Relaxed structures from a DFT study of an N vacancy near the interface of SiO2 on Si3N4

They can include metastable forms and reference structures, such as a clean host or a free molecule. Learned potentials proposed many of the starting structures, and made any amorphous part.

A periodic cell (H11N80O75Si97, charge -2, net moment 1 μB), relaxed in r2SCAN:
263
Lattice="11.3 0 0 0 11.3 0 0.0291 0.0511 25.4063" pbc="T T T"
O 9.059 5.831 0.34
N 1.772 6.42 0.271
Si 6.829 8.735 0.292
N 10.681 7.826 0.403
Si 3.159 9.677 0.351
O 6.306 10.284 0.354
O 10.447 10.589 0.369
Si 9.492 2.131 0.738
O 5.082 5.966 0.659
N 4.178 8.342 0.817
O 10.964 2.815 0.915
N 1.623 9.174 0.902
Si 1.084 1.945 0.983
Si 6.194 4.825 0.965
Si 3.513 3.782 1.136
N 3.683 11.08 1.152
N 8.197 3.031 1.331
O 2.552 2.492 1.406
Si 10.046 6.542 1.41
N 5.152 3.552 1.494
Si 5.4 10.956 1.5
N 6.641 7.998 1.845
N 9.123 0.794 1.933
N 11.241 5.404 1.949
Si 1.566 6.017 1.895
Si 10.549 11.074 1.957
N 6.048 1.079 2.072
N 0.658 0.803 2.179
N 2.79 4.888 2.21
Si 7.645 1.614 2.269
N 7.16 5.32 2.335
Si 5.009 8.334 2.396
Si 1.2 9.001 2.606
Si 8.076 3.949 2.811
Si 5.416 2.555 2.882
Si 7.439 6.932 2.939
N 9.214 7.048 2.899
N 10.889 9.648 2.851
N 5.073 9.955 2.906
Si 3.545 10.818 2.941
H 10.131 8.982 2.973
N 1.547 7.354 3.05
Si 11.097 4.5 3.422
H 3.802 6.581 3.385
N 7.033 2.748 3.518
N 1.03 3.312 3.613
N 2.218 9.971 3.563
N 9.571 3.782 3.7
Si 2.661 4 3.691
N 4.437 7.318 3.659
Si 0.787 1.61 3.791
N 4.026 2.848 3.888
H 9.818 1.843 4.083
N 10.539 1.237 4.445
Si 9.773 6.625 4.542
N 11.276 5.854 4.614
N 6.867 7.306 4.57
N 2.603 5.314 4.749
Si 1.547 6.643 4.699
N 2.074 1.086 4.839
N 8.518 5.481 5.091
Si 1.913 10.663 5.126
Si 5.272 7.06 5.154
H 7.444 2.45 5.262
Si 3.284 2.291 5.446
Si 9.109 3.942 5.446
N 0.349 10.405 5.701
Si 10.322 0.302 5.814
N 9.345 7.711 5.83
Si 7.851 6.782 5.898
N 8.155 2.631 5.977
N 4.905 5.528 5.986
N 1.958 7.554 6.125
Si 3.351 4.662 6.182
N 3.098 10.08 6.229
H 5.561 10.699 6.249
N 8.969 10.641 6.277
H 10.994 4.838 6.37
N 5.102 8.184 6.517
N 10.252 4.207 6.645
N 4.18 1.544 6.702
Si 3.401 8.452 6.755
Si 9.351 9.035 6.88
Si 4.316 11.125 6.891
N 10.761 0.833 7.356
N 2.2 5.152 7.442
Si 5.844 5.208 7.407
N 7.055 6.51 7.369
Si 0.388 10.626 7.403
Si 7.534 2.438 7.578
N 6.183 3.524 7.67
Si 1.829 6.769 7.735
N 7.746 9.109 7.732
Si 6.368 8.087 7.828
Si 8.04 10.851 7.767
N 6.857 0.815 7.878
N 10.804 9.255 7.949
Si 4.646 2.684 8.03
N 1.667 0.181 8.157
N 0.6 3.109 8.323
Si 10.282 3.744 8.261
N 3.174 7.673 8.302
Si 0.555 1.449 8.495
N 8.978 2.661 8.548
N 4.29 10.799 8.605
Si 1.935 4.045 8.704
N 4.953 5.53 8.828
N 3.262 3.107 8.958
N 0.596 6.956 8.955
Si 5.684 0.387 9.171
N 8.909 11.125 9.229
Si 0.281 8.608 9.321
Si 4.307 6.988 9.415
N 5.63 8.123 9.442
Si 2.684 10.929 9.414
N 5.157 1.891 9.635
N 10.205 4.876 9.559
H 5.313 4.975 9.597
Si 9.453 1.426 9.663
N 1.737 9.523 9.88
N 11.13 1.247 10.056
H 9.378 4.773 10.13
N 1.66 4.818 10.223
Si 0.223 5.749 10.204
N 6.443 10.653 10.284
Si 3.642 2.24 10.411
N 2.615 0.874 10.626
Si 8.026 11.166 10.687
Si 5.831 9.146 10.811
N 10.908 8.719 10.896
N 8.394 1.558 10.999
N 3.845 6.479 11.014
H 8.789 7.099 11.017
Si 2.906 4.996 11.363
Si 0.767 1.056 11.518
Si 1.17 9.279 11.479
N 3.675 3.464 11.72
N 11.135 6.271 11.841
Si 9.966 7.581 11.754
O 6.973 8.729 11.934
N 4.422 9.178 11.89
Si 3.73 7.634 12.288
N 0.925 10.721 12.305
N 8.623 10.745 12.266
N 2.017 8.032 12.421
Si 8.977 1.166 12.546
N 10.593 1.613 12.705
O 2.223 5.438 12.794
Si 1.127 6.63 12.928
O 5.623 4.709 12.957
Si 7.351 9.934 13
N 6.008 11.059 13.051
Si 4.491 3.541 13.261
N 9.594 8.194 13.317
Si 4.529 10.246 13.301
H 10.104 9.06 13.471
O 3.217 11.151 13.589
O 7.924 1.638 13.725
O 5.305 2.224 13.664
N 4.647 7.039 13.735
Si 1.637 10.801 13.827
Si 6.003 5.956 13.91
O 7.458 6.739 13.905
Si 6.41 1.129 13.993
Si 0.053 1.938 14.137
O 1.164 3.117 14.182
O 0.779 6.895 14.512
Si 8.396 7.958 14.508
O 3.574 3.803 14.632
O 0.846 0.609 14.681
N 7.505 9.428 14.653
O 1.461 9.466 14.716
N 4.78 9.529 14.891
Si 4.469 7.9 15.218
O 10.29 2.344 15.288
O 6.182 5.176 15.343
Si 2.212 3.325 15.395
Si 1.484 8.038 15.44
O 6.303 0.504 15.509
Si 6.214 10.162 15.624
O 2.999 7.605 15.803
O 9.103 7.792 15.96
O 2.405 1.917 16.251
O 5.574 7.41 16.338
O 1.497 4.394 16.45
Si 6.301 6 16.718
O 10.448 5.785 16.836
Si 10.255 2.065 16.855
O 0.803 8.24 16.896
O 8.744 1.623 17.152
Si 9.275 6.82 17.232
O 6.107 9.931 17.246
O 0.064 0.989 17.313
Si 1.673 0.926 17.358
Si 0.206 4.705 17.411
O 7.79 6.151 17.355
O 1.959 10.6 17.474
O 10.616 3.392 17.693
O 5.46 5.164 17.779
Si 1.218 9.272 18.086
O 4.682 2.822 18.371
Si 7.961 1.803 18.534
O 7.267 3.267 18.635
Si 5.813 10.781 18.593
O 6.827 0.706 18.663
O 2.253 1.593 18.732
O 9.653 7.541 18.656
O 11.103 9.725 18.749
O 4.367 0.188 18.756
Si 5.794 3.939 18.757
O 0.657 5.233 18.863
Si 3.818 1.672 19.119
O 2.111 8.434 19.189
Si 9.971 8.878 19.539
O 9.053 1.471 19.674
O 8.557 9.634 19.745
O 6.017 9.865 19.924
O 5.734 4.645 20.207
O 3.863 6.615 20.241
Si 0.764 5.035 20.458
Si 2.523 7.52 20.483
O 3.934 2.149 20.662
O 1.86 3.862 20.682
Si 7.363 9.887 20.828
O 1.338 6.487 20.949
Si 4.852 5.651 21.118
O 10.567 8.772 21.06
Si 8.951 1.017 21.221
O 10.653 4.593 21.184
O 7.634 0.072 21.473
Si 3.132 3.277 21.496
O 10.205 0.086 21.633
O 2.881 8.517 21.72
O 8.922 2.466 21.954
O 3.982 4.577 21.983
O 5.825 6.557 22.018
O 7.285 8.757 21.979
Si 10.808 9.977 22.156
Si 10.035 3.593 22.349
O 1.089 10.282 22.375
O 2.637 2.464 22.777
O 11.265 2.688 22.842
Si 6.826 7.485 22.894
Si 2.153 9.217 22.976
O 8.131 6.605 23.3
O 10.116 9.48 23.521
Si 1.348 2.922 23.611
O 9.365 4.399 23.575
O 1.412 4.608 23.686
O 1.229 8.133 23.758
O 3.657 6.61 23.938
O 3.166 9.815 24.099
Si 8.388 5.406 24.376
N 6.084 7.947 24.367
Si 2.537 5.512 24.478
H 9.36 1.709 24.764
O 1.34 1.822 24.797
O 6.984 4.774 24.901
O 3.413 4.259 25.007
Si 4.702 7.218 25.072
Si 9.933 9.266 25.115
O 8.396 8.94 25.338
Si 1.036 7.938 25.354

A periodic cell (H11N80O75Si97, charge -1), relaxed in r2SCAN:
263
Lattice="11.3 0 0 0 11.3 0 0.0291 0.0511 25.4063" pbc="T T T"
O 6.316 10.187 0.212
O 9.03 5.847 0.346
N 1.738 6.448 0.261
Si 6.834 8.649 0.256
Si 3.189 9.689 0.331
N 10.681 7.854 0.429
O 10.424 10.592 0.384
O 5.037 5.888 0.663
Si 9.505 2.177 0.763
N 4.16 8.308 0.807
N 1.641 9.22 0.894
Si 1.074 1.993 1.01
O 10.968 2.881 0.95
Si 6.152 4.746 0.995
Si 3.497 3.81 1.125
N 3.741 11.102 1.061
N 8.184 3.044 1.344
Si 5.444 10.91 1.348
Si 10.017 6.569 1.406
O 2.52 2.549 1.477
N 5.092 3.478 1.526
N 6.119 1.046 1.804
N 6.619 7.948 1.826
Si 1.541 6.085 1.889
N 9.163 0.835 1.951
N 11.224 5.456 1.971
Si 10.565 11.104 1.957
N 0.654 0.86 2.211
Si 7.63 1.582 2.208
N 2.78 4.963 2.174
N 7.093 5.269 2.383
Si 5.001 8.372 2.376
Si 1.287 9.119 2.612
Si 7.983 3.881 2.843
N 5.141 9.992 2.818
Si 5.264 2.305 2.856
Si 7.39 6.891 2.929
N 9.162 7.043 2.904
N 10.952 9.71 2.881
Si 3.716 11.077 2.937
H 10.225 9.005 2.961
N 1.537 7.438 3.06
Si 11.047 4.536 3.422
H 3.735 6.672 3.361
N 6.945 2.612 3.5
N 2.324 10.138 3.532
Si 2.632 4.088 3.618
N 1.01 3.383 3.651
N 9.521 3.794 3.708
N 4.406 7.362 3.663
Si 0.779 1.68 3.814
H 9.777 1.776 4.003
N 3.968 3.016 3.987
N 10.532 1.302 4.475
Si 9.72 6.647 4.535
N 11.229 5.903 4.625
N 6.819 7.266 4.582
N 2.521 5.376 4.716
Si 1.478 6.718 4.679
N 2.039 1.206 4.947
N 8.507 5.487 5.139
Si 5.223 7.053 5.143
Si 1.947 10.744 5.098
H 7.393 2.472 5.219
Si 9.086 3.939 5.438
Si 3.318 2.337 5.481
N 0.372 10.435 5.684
Si 10.317 0.309 5.787
N 9.29 7.734 5.832
Si 7.811 6.779 5.906
N 8.075 2.67 5.974
N 4.82 5.513 6.04
Si 3.233 4.745 6.111
N 1.932 7.581 6.141
H 10.978 4.827 6.325
N 3.083 10.122 6.262
N 8.948 10.665 6.27
H 5.551 10.682 6.398
N 5.069 8.177 6.522
N 10.263 4.171 6.622
N 4.192 1.573 6.766
Si 3.374 8.481 6.752
Si 9.313 9.053 6.866
Si 4.282 11.147 6.954
N 10.745 0.84 7.339
Si 5.792 5.228 7.44
N 7.011 6.508 7.385
Si 0.387 10.631 7.378
N 2.195 5.179 7.457
Si 7.491 2.464 7.564
N 6.105 3.525 7.729
Si 1.814 6.804 7.743
N 7.707 9.129 7.724
Si 7.997 10.866 7.744
Si 6.335 8.095 7.82
N 6.815 0.845 7.935
N 10.786 9.272 7.943
N 1.654 0.199 8.166
Si 4.697 2.573 8.168
Si 10.279 3.761 8.243
N 0.605 3.121 8.346
N 3.151 7.711 8.32
Si 0.54 1.463 8.443
N 8.947 2.693 8.525
Si 1.949 4.056 8.704
N 4.233 10.843 8.698
N 4.899 5.54 8.855
N 3.288 3.117 8.96
N 0.589 6.971 8.976
Si 5.675 0.36 9.246
N 8.889 11.133 9.196
Si 0.243 8.618 9.318
Si 4.281 7.018 9.426
N 5.619 8.133 9.449
Si 2.621 10.957 9.447
Si 9.416 1.435 9.596
N 10.225 4.859 9.567
H 5.287 5.017 9.633
N 5.113 1.84 9.767
N 1.702 9.552 9.898
N 11.091 1.222 9.999
H 9.332 4.914 10.034
N 1.679 4.817 10.231
Si 0.234 5.747 10.215
N 6.476 10.629 10.307
Si 3.582 2.286 10.468
N 2.427 0.981 10.701
Si 8.062 11.153 10.681
Si 5.864 9.122 10.831
N 10.898 8.705 10.911
N 8.443 1.553 10.993
N 3.849 6.496 11.035
H 8.792 7.067 11.053
Si 0.662 0.848 11.395
Si 2.918 5.021 11.384
Si 1.173 9.216 11.487
N 3.671 3.478 11.757
Si 9.971 7.557 11.782
N 11.153 6.261 11.856
O 7.024 8.724 11.941
N 4.459 9.18 11.908
N 8.705 10.733 12.246
Si 3.758 7.641 12.316
N 0.946 10.673 12.312
N 2.031 8.016 12.425
Si 9.086 1.149 12.502
N 10.783 1.587 12.617
O 2.234 5.426 12.819
O 5.635 4.744 12.941
Si 1.14 6.617 12.952
Si 7.423 9.929 13.005
N 6.082 11.067 13.041
Si 4.55 3.547 13.275
N 9.621 8.175 13.343
Si 4.601 10.251 13.311
H 10.17 9.011 13.521
O 3.261 11.145 13.543
O 5.43 2.253 13.618
O 8.058 1.614 13.701
N 4.664 7.055 13.754
Si 1.701 10.753 13.83
Si 6.023 5.972 13.921
O 7.476 6.755 13.913
Si 6.516 1.14 13.973
Si 0.129 1.896 14.141
O 1.249 3.055 14.153
O 0.817 6.885 14.533
Si 8.421 7.955 14.54
O 3.633 3.76 14.646
O 0.9 0.562 14.66
O 1.534 9.429 14.71
N 7.559 9.443 14.659
N 4.833 9.548 14.898
O 10.302 2.264 15.22
Si 4.513 7.918 15.244
O 6.203 5.169 15.334
Si 2.264 3.292 15.409
O 6.384 0.527 15.487
Si 1.528 8.015 15.474
Si 6.271 10.186 15.636
O 3.048 7.609 15.839
O 9.119 7.791 15.988
O 2.431 1.879 16.248
O 5.633 7.41 16.333
O 1.515 4.366 16.421
Si 6.332 5.982 16.723
Si 10.255 2.029 16.812
O 10.489 5.789 16.818
O 0.813 8.235 16.898
O 8.748 1.596 17.125
O 6.136 9.948 17.244
O 0.079 0.973 17.27
O 7.825 6.115 17.347
Si 9.306 6.801 17.25
Si 1.688 0.903 17.372
Si 0.222 4.684 17.393
O 1.964 10.58 17.48
O 10.606 3.379 17.599
O 5.469 5.148 17.761
Si 1.218 9.258 18.107
O 4.679 2.805 18.364
Si 7.972 1.795 18.52
O 7.274 3.259 18.592
Si 5.824 10.777 18.608
O 6.831 0.708 18.661
O 2.255 1.583 18.734
Si 5.797 3.919 18.744
O 9.683 7.509 18.674
O 11.097 9.709 18.748
O 4.371 0.175 18.751
O 0.653 5.163 18.858
Si 3.823 1.658 19.129
O 2.108 8.409 19.189
Si 9.978 8.855 19.559
O 9.062 1.469 19.658
O 8.553 9.588 19.747
O 6.025 9.851 19.925
O 5.731 4.618 20.191
O 3.844 6.574 20.22
Si 0.753 4.995 20.465
Si 2.512 7.485 20.485
O 3.932 2.126 20.669
O 1.855 3.83 20.684
Si 7.368 9.855 20.841
O 1.316 6.457 20.929
Si 4.841 5.621 21.101
O 10.581 8.762 21.073
Si 8.959 1.004 21.209
O 10.64 4.563 21.191
O 7.649 0.047 21.459
Si 3.126 3.252 21.507
O 10.221 0.079 21.602
O 2.868 8.478 21.716
O 8.916 2.446 21.949
O 3.982 4.551 21.974
O 5.816 6.537 21.978
O 7.278 8.726 21.99
Si 10.824 9.981 22.157
Si 10.024 3.57 22.369
O 1.107 10.283 22.356
O 2.624 2.454 22.791
O 11.257 2.665 22.855
Si 6.817 7.432 22.883
Si 2.159 9.209 22.968
O 8.115 6.537 23.275
O 10.118 9.513 23.525
Si 1.338 2.931 23.62
O 9.357 4.361 23.608
O 1.373 4.621 23.66
O 1.206 8.159 23.762
O 3.633 6.586 23.934
O 3.189 9.788 24.074
Si 8.363 5.371 24.393
N 6.08 7.841 24.365
Si 2.489 5.52 24.471
H 9.395 1.751 24.79
O 1.339 1.86 24.832
O 6.967 4.736 24.934
O 3.337 4.241 24.995
Si 4.682 7.163 25.083
Si 9.921 9.271 25.115
O 8.404 8.858 25.313
Si 1.03 7.983 25.363

A periodic cell (H11N80O75Si97, charge -1), relaxed in r2SCAN:
263
Lattice="11.3 0 0 0 11.3 0 0.0291 0.0511 25.4063" pbc="T T T"
N 1.772 6.466 0.325
Si 6.834 8.721 0.276
O 6.269 10.245 0.316
O 10.476 10.611 0.32
O 9.005 5.895 0.354
N 10.682 7.869 0.403
Si 3.177 9.757 0.424
Si 9.56 2.211 0.696
O 5.02 5.963 0.741
N 4.158 8.368 0.842
O 11.035 2.887 0.906
N 1.623 9.251 0.909
Si 6.139 4.824 1.04
Si 1.136 1.993 1.061
N 8.244 3.089 1.287
Si 3.499 3.803 1.312
N 3.721 11.109 1.311
Si 10.005 6.612 1.402
Si 5.436 10.933 1.512
O 2.568 2.504 1.667
N 5.127 3.555 1.677
N 9.18 0.852 1.847
N 6.627 7.972 1.819
Si 1.515 6.09 1.941
Si 10.561 11.122 1.899
N 6.155 1.052 1.957
N 11.188 5.478 1.964
N 0.636 0.854 2.207
Si 7.707 1.63 2.177
N 2.711 4.93 2.318
N 7.131 5.319 2.383
Si 5.014 8.35 2.391
Si 1.208 9.124 2.597
Si 8.058 3.942 2.787
N 10.888 9.738 2.847
Si 7.398 6.94 2.937
N 9.157 7.111 2.897
H 10.152 9.047 2.948
N 5.199 9.938 2.946
Si 5.47 2.366 2.971
N 1.431 7.472 3.051
Si 3.722 10.85 3.202
Si 10.988 4.601 3.429
H 3.682 6.689 3.42
N 7.131 2.671 3.493
N 2.28 9.985 3.592
N 0.863 3.4 3.688
N 9.509 3.852 3.719
N 4.399 7.358 3.66
Si 0.698 1.674 3.819
Si 2.377 4.185 3.837
H 9.709 1.863 4.085
N 10.445 1.278 4.446
Si 9.662 6.692 4.53
N 11.161 5.962 4.633
N 6.817 7.356 4.577
N 2.417 5.616 4.722
Si 1.352 6.87 4.705
N 1.98 1.133 4.814
Si 3.712 1.72 4.826
N 3.366 3.424 4.992
N 8.436 5.527 5.104
Si 5.229 7.134 5.143
Si 1.874 10.709 5.096
H 7.451 2.461 5.197
Si 9.045 3.997 5.442
N 0.304 10.43 5.683
Si 10.265 0.312 5.782
N 9.267 7.749 5.845
Si 3.299 4.887 5.934
Si 7.781 6.817 5.911
N 8.106 2.673 5.968
N 4.86 5.593 6.006
N 1.839 7.659 6.197
N 3.037 10.108 6.262
N 8.915 10.658 6.27
H 10.873 4.972 6.365
H 5.563 10.579 6.395
N 5.041 8.215 6.534
N 4.25 1.481 6.565
N 10.179 4.292 6.655
Si 3.333 8.49 6.781
Si 9.292 9.058 6.883
Si 4.293 11.097 6.899
N 10.704 0.847 7.332
N 2.277 5.133 7.359
Si 5.787 5.229 7.417
N 6.994 6.523 7.386
Si 0.341 10.634 7.379
Si 7.48 2.465 7.541
N 6.07 3.509 7.623
Si 1.827 6.752 7.719
N 7.689 9.132 7.739
Si 7.981 10.867 7.74
Si 6.315 8.107 7.826
N 6.813 0.842 7.904
Si 4.673 2.491 7.992
N 10.758 9.266 7.95
N 1.62 0.2 8.141
Si 10.246 3.785 8.245
N 0.575 3.144 8.281
N 3.156 7.653 8.317
Si 0.526 1.484 8.405
N 8.922 2.708 8.523
Si 1.964 4.029 8.609
N 4.222 10.836 8.656
N 3.264 3.027 8.82
N 4.903 5.507 8.844
N 0.587 6.923 8.937
Si 5.665 0.353 9.204
N 8.88 11.142 9.186
Si 0.25 8.58 9.288
Si 4.295 6.986 9.422
N 5.61 8.126 9.448
Si 2.61 10.951 9.402
Si 9.411 1.442 9.579
N 10.22 4.845 9.599
H 5.28 4.947 9.601
N 5.115 1.847 9.671
N 1.707 9.53 9.858
N 11.093 1.251 9.976
N 1.722 4.797 10.155
H 9.387 4.785 10.167
Si 0.259 5.713 10.198
N 6.463 10.635 10.287
Si 3.59 2.276 10.372
N 2.433 0.974 10.659
Si 8.05 11.163 10.667
Si 5.866 9.123 10.819
N 10.918 8.667 10.886
N 8.444 1.56 10.983
N 3.869 6.481 11.028
H 8.807 7.031 11.05
Si 2.938 5.005 11.337
Si 0.674 0.847 11.361
Si 1.188 9.2 11.454
N 3.699 3.464 11.681
N 11.182 6.231 11.842
Si 9.992 7.524 11.764
O 7.037 8.724 11.919
N 4.469 9.171 11.901
N 8.713 10.731 12.223
Si 3.773 7.63 12.303
N 0.961 10.662 12.277
N 2.047 8.002 12.403
Si 9.098 1.144 12.484
N 10.797 1.579 12.597
O 2.248 5.397 12.775
O 5.643 4.737 12.917
Si 1.168 6.598 12.934
Si 7.438 9.923 12.986
N 6.097 11.058 13.025
Si 4.558 3.531 13.22
N 9.641 8.154 13.322
Si 4.615 10.245 13.298
H 10.197 8.985 13.5
O 3.272 11.135 13.524
O 5.442 2.243 13.577
O 8.072 1.61 13.685
N 4.68 7.047 13.742
Si 1.711 10.741 13.799
Si 6.53 1.136 13.948
Si 6.034 5.959 13.904
O 7.488 6.745 13.902
Si 0.139 1.887 14.124
O 1.239 3.065 14.155
O 0.861 6.868 14.521
Si 8.439 7.947 14.52
O 0.922 0.557 14.632
O 3.638 3.743 14.592
N 7.579 9.438 14.641
O 1.543 9.42 14.688
N 4.855 9.548 14.886
O 10.306 2.236 15.205
Si 4.541 7.917 15.229
O 6.212 5.16 15.321
Si 2.28 3.294 15.39
O 6.4 0.53 15.466
Si 1.558 8.01 15.462
Si 6.293 10.188 15.621
O 3.079 7.612 15.83
O 9.147 7.789 15.966
O 2.453 1.881 16.229
O 5.671 7.414 16.312
O 1.557 4.372 16.425
Si 6.363 5.983 16.702
Si 10.278 2.033 16.801
O 10.535 5.805 16.817
O 0.861 8.233 16.897
O 8.772 1.615 17.136
Si 9.337 6.806 17.233
O 6.165 9.965 17.235
O 0.106 0.981 17.262
O 7.861 6.106 17.319
Si 1.715 0.913 17.361
Si 0.26 4.692 17.395
O 1.993 10.59 17.477
O 10.637 3.388 17.573
O 5.5 5.169 17.757
Si 1.246 9.269 18.104
O 4.704 2.834 18.373
Si 7.998 1.82 18.53
O 7.297 3.282 18.611
Si 5.855 10.797 18.598
O 4.403 0.198 18.74
O 6.863 0.726 18.663
O 2.283 1.6 18.721
O 9.697 7.522 18.658
O 11.111 9.722 18.716
Si 5.822 3.949 18.753
O 0.66 5.16 18.877
Si 3.849 1.677 19.124
O 2.12 8.446 19.223
Si 10.006 8.866 19.543
O 9.088 1.503 19.672
O 8.583 9.594 19.762
O 6.055 9.875 19.92
O 5.752 4.664 20.193
O 3.854 6.609 20.25
Si 0.781 5.013 20.486
Si 2.527 7.526 20.523
O 3.953 2.137 20.668
O 1.889 3.852 20.695
Si 7.392 9.877 20.844
O 1.335 6.482 20.944
O 10.642 8.775 21.045
Si 4.856 5.649 21.117
Si 8.999 1.019 21.217
O 10.691 4.566 21.25
O 7.685 0.067 21.464
Si 3.156 3.266 21.513
O 10.261 0.086 21.59
O 2.896 8.516 21.764
O 8.98 2.447 21.983
O 4.017 4.559 21.987
O 5.812 6.571 22.009
O 7.279 8.758 22.003
Si 10.857 9.985 22.144
Si 10.062 3.584 22.429
O 1.129 10.307 22.396
O 2.654 2.464 22.793
Si 6.81 7.475 22.904
O 11.286 2.699 22.982
Si 2.197 9.258 23.023
O 8.1 6.572 23.301
O 10.12 9.486 23.485
O 9.332 4.385 23.63
Si 1.408 2.948 23.678
O 1.461 4.63 23.714
O 1.265 8.174 23.794
O 3.667 6.573 23.992
O 3.19 9.883 24.154
Si 8.336 5.4 24.412
N 6.074 7.909 24.386
Si 2.543 5.513 24.57
H 9.45 1.795 24.722
O 1.51 1.891 24.9
O 6.924 4.794 24.962
Si 4.689 7.218 25.123
Si 9.934 9.292 25.082
O 3.348 4.238 25.171
O 8.398 8.961 25.319
Si 1.05 7.993 25.385
